Relaxed point defects in RuTeS (P21/c)

Each is one defect in a periodic cell, named by the atoms that it adds and removes. Nearby atoms may have rearranged, and its site needn't be the most stable one. Unless it was free, the lattice is the bulk crystal's, which may come from another functional.

One Te vacancy (Ru24S24Te23), relaxed in r2SCAN+rVV10:
71
Lattice="7.8215 -6.0453 -6.076 0 12.0906 0 18.7134 -12.0906 -0.1005" pbc="T T T"
Te 25.367 -11.343 -5.274
S 16.082 -9.818 -5.304
S 22.321 -9.826 -5.295
Te 25.362 -5.262 -5.282
S 16.087 -3.782 -5.253
S 22.352 -3.797 -5.276
Te 19.114 -11.338 -5.247
Te 12.85 -5.276 -5.22
Te 19.121 -5.288 -5.244
Te 12.879 0.759 -5.222
S 9.836 2.221 -5.211
S 9.701 -3.616 -5.11
Ru 24.379 -15.033 -4.727
Ru 18.201 -8.991 -4.705
Ru 24.475 -8.985 -4.706
Ru 18.241 -2.936 -4.671
Ru 21.566 -11.996 -4.58
Ru 15.319 -5.955 -4.572
Ru 21.576 -5.952 -4.589
Ru 12 -2.92 -4.645
Ru 15.328 0.098 -4.574
Ru 11.995 3.097 -4.623
Ru 9.076 -5.952 -4.504
Ru 9.127 0.151 -4.513
S 23.713 -12.861 -3.998
Te 14.435 -8.296 -3.979
Te 20.687 -8.315 -4.015
S 17.471 -6.806 -3.994
S 23.733 -6.804 -4.018
Te 14.446 -2.262 -3.996
Te 20.684 -2.255 -3.995
S 17.479 -0.759 -3.981
S 11.226 -6.798 -3.947
S 11.255 -0.753 -3.945
Te 8.205 3.79 -3.945
Te 18.334 -9.833 -2.238
S 9.065 -5.293 -2.177
S 15.295 -5.289 -2.244
Te 5.867 -3.772 -2.186
Te 12.092 -3.788 -2.212
Te 18.321 -3.783 -2.221
S 9.08 0.78 -2.203
S 15.302 0.758 -2.235
Te 5.839 2.266 -2.154
Te 12.098 2.267 -2.178
S 2.811 6.79 -2.157
S 2.811 0.767 -2.145
Ru 17.448 -6.135 -1.654
Ru 17.45 -0.086 -1.651
Ru 11.213 -6.138 -1.614
Ru 4.961 -0.089 -1.587
Ru 11.22 -0.084 -1.619
Ru 4.975 5.967 -1.594
Ru 14.552 -9.163 -1.497
Ru 14.539 -3.112 -1.545
Ru 2.057 2.94 -1.475
Ru 8.302 2.932 -1.499
Ru 2.052 8.963 -1.455
Ru 8.305 -3.152 -1.442
S 16.721 -8.303 -0.967
Te 13.668 -6.802 -0.952
S 10.468 -2.265 -0.963
S 16.692 -2.264 -0.954
Te 7.419 -0.775 -0.978
Te 13.671 -0.761 -0.963
S 4.212 -2.274 -0.884
Te 1.189 -0.755 -0.87
S 4.196 3.783 -0.884
S 10.455 3.781 -0.917
Te 1.182 5.269 -0.86
Te 7.42 5.282 -0.939
